Relaxed crystal structures

LaY2P3 (P63/mcm), relaxed in r2SCAN+rVV10:
{"group": "P6_3/mcm", "cell": {"a": 7.008, "c": 7.079}, "sites": [["La", "2b", 0, 0, 0], ["Y", "4d", "1/3", "2/3", 0], ["P", "6g", 0.3486, 0, 0.25]]}

LaY2P3 (P-3m1), relaxed in r2SCAN+rVV10:
{"group": "P-3m1", "cell": {"a": 4.096, "c": 10.043}, "sites": [["La", "1a", 0, 0, 0], ["Y", "2d", "2/3", "1/3", 0.34], ["P", "2d", "1/3", "2/3", 0.1793], ["P", "1b", 0, 0, 0.5]]}

LaY2P3 (C2/m), relaxed in r2SCAN+rVV10:
{"group": "C2/m", "cell": {"a": 7.102, "b": 12.3, "c": 7.099, "beta": 109.49}, "sites": [["La", "4g", 0, 0.1664, 0], ["Y", "2b", 0, 0.5, 0], ["Y", "2c", 0, 0, 0.5], ["Y", "4h", 0, 0.6675, 0.5], ["P", "4i", 0.2609, 0, 0.2592], ["P", "8j", 0.2492, 0.3371, 0.2592]]}

LaY2P3 (P-3m1), relaxed in r2SCAN+rVV10:
{"group": "P-3m1", "cell": {"a": 4.093, "c": 130.824}, "sites": [["La", "1a", 0, 0, 0], ["P", "2d", "1/3", "2/3", 0.0138], ["La", "2d", "2/3", "1/3", 0.0277], ["P", "2c", 0, 0, 0.0415], ["La", "2d", "1/3", "2/3", 0.0553], ["P", "2d", "2/3", "1/3", 0.0692], ["La", "2c", 0, 0, 0.083], ["P", "2d", "1/3", "2/3", 0.0969], ["La", "2d", "2/3", "1/3", 0.1107], ["P", "2c", 0, 0, 0.1245], ["La", "2d", "1/3", "2/3", 0.1383], ["P", "2d", "2/3", "1/3", 0.1522], ["La", "2c", 0, 0, 0.166], ["P", "2d", "1/3", "2/3", 0.1798], ["Y", "2d", "2/3", "1/3", 0.1921], ["P", "2c", 0, 0, 0.2045], ["Y", "2d", "1/3", "2/3", 0.2167], ["P", "2d", "2/3", "1/3", 0.2291], ["Y", "2c", 0, 0, 0.2414], ["P", "2d", "1/3", "2/3", 0.2537], ["Y", "2d", "2/3", "1/3", 0.266], ["P", "2c", 0, 0, 0.2783], ["Y", "2d", "1/3", "2/3", 0.2906], ["P", "2d", "2/3", "1/3", 0.303], ["Y", "2c", 0, 0, 0.3153], ["P", "2d", "1/3", "2/3", 0.3276], ["Y", "2d", "2/3", "1/3", 0.3399], ["P", "2c", 0, 0, 0.3522], ["Y", "2d", "1/3", "2/3", 0.3645], ["P", "2d", "2/3", "1/3", 0.3768], ["Y", "2c", 0, 0, 0.3892], ["P", "2d", "1/3", "2/3", 0.4015], ["Y", "2d", "2/3", "1/3", 0.4138], ["P", "2c", 0, 0, 0.4261], ["Y", "2d", "1/3", "2/3", 0.4384], ["P", "2d", "2/3", "1/3", 0.4507], ["Y", "2c", 0, 0, 0.4631], ["P", "2d", "1/3", "2/3", 0.4754], ["Y", "2d", "2/3", "1/3", 0.4877], ["P", "1b", 0, 0, 0.5]]}

LaY2P3 (P-3m1), relaxed in r2SCAN+rVV10:
{"group": "P-3m1", "cell": {"a": 4.097, "c": 20.087}, "sites": [["Y", "1a", 0, 0, 0], ["P", "2d", "1/3", "2/3", 0.0802], ["La", "2d", "2/3", "1/3", 0.1698], ["P", "2c", 0, 0, 0.2595], ["Y", "2d", "1/3", "2/3", 0.3398], ["P", "2d", "2/3", "1/3", 0.4198], ["Y", "1b", 0, 0, 0.5]]}

LaY2P3 (P21/m), relaxed in r2SCAN+rVV10:
{"group": "P2_1/m", "cell": {"a": 10.043, "b": 4.097, "c": 7.101, "beta": 90}, "sites": [["La", "2e", 0.8311, 0.25, 0.0843], ["Y", "2e", 0.502, 0.75, 0.2521], ["Y", "2e", 0.1711, 0.25, 0.4173], ["P", "2e", 0.3415, 0.25, 0.0904], ["P", "2e", 0.0042, 0.75, 0.2639], ["P", "2e", 0.6625, 0.25, 0.4234]]}

LaY2P3 (Immm), relaxed in r2SCAN+rVV10:
{"group": "Immm", "cell": {"a": 4.093, "b": 12.3, "c": 5.815}, "sites": [["La", "2a", 0, 0, 0], ["Y", "4g", 0, 0.334, 0], ["P", "2c", 0.5, 0.5, 0], ["P", "4h", 0, 0.3258, 0.5]]}

LaY2P3 (C2/m), relaxed in r2SCAN+rVV10:
{"group": "C2/m", "cell": {"a": 21.305, "b": 4.098, "c": 7.1, "beta": 109.48}, "sites": [["Y", "2a", 0, 0, 0], ["La", "4i", 0.8341, 0, 0.1693], ["Y", "4i", 0.6642, 0, 0.332], ["Y", "2d", 0, 0.5, 0.5], ["P", "4i", 0.4201, 0, 0.0817], ["P", "4i", 0.2476, 0, 0.2623], ["P", "4i", 0.0806, 0, 0.4091]]}

LaY2P3 (P63/mmc), relaxed in r2SCAN+rVV10:
{"group": "P6_3/mmc", "cell": {"a": 4.064, "c": 20.276}, "sites": [["La", "2b", 0, 0, 0.25], ["Y", "4f", "2/3", "1/3", 0.0796], ["P", "4f", "1/3", "2/3", 0.1592], ["P", "2a", 0, 0, 0]]}
